Relaxed structures: Im-3m Nb(110) on I41md NbAs(001)

6 cells of Nb(110) on 4 of NbAs(001), with [1-10] along [1-10]; the film is strained by +4.8% and −1.2% in the plane and −2.7% along its normal. The learned potential PET-MAD placed the film on the substrate, for up to three pairs of terminations. DFT then relaxed up to 6 Å on each side of the interface, with the rest of the substrate held and the rest of the film rigid, and the same atoms of each slab alone.

The strained slab of Im-3m Nb(110) alone (Nb30), relaxed in r2SCAN+rVV10:
30
Lattice="3.4535 3.4535 0 -6.9071 6.9071 0 0 0 22.4" pbc="T T F"
Nb 0.574 1.165 6.756
Nb -1.729 3.464 6.756
Nb 1.145 4.036 6.755
Nb -4.029 5.768 6.755
Nb -1.158 6.339 6.755
Nb -3.458 8.642 6.756
Nb -0.578 2.312 8.937
Nb 2.3 2.888 8.937
Nb -2.881 4.615 8.937
Nb -0.003 5.189 8.937
Nb -5.182 6.918 8.937
Nb -2.305 7.493 8.937
Nb 0.573 1.16 11.204
Nb -1.729 3.463 11.204
Nb 1.149 4.038 11.204
Nb -4.031 5.765 11.204
Nb -1.153 6.341 11.204
Nb -3.456 8.643 11.204
Nb -0.576 2.314 13.492
Nb 2.302 2.889 13.492
Nb -2.878 4.616 13.492
Nb -0.001 5.192 13.492
Nb -5.181 6.918 13.492
Nb -2.303 7.494 13.492
Nb 0.576 1.164 15.658
Nb -1.727 3.466 15.658
Nb 1.151 4.042 15.658
Nb -4.029 5.769 15.658
Nb -1.151 6.344 15.658
Nb -3.453 8.647 15.658
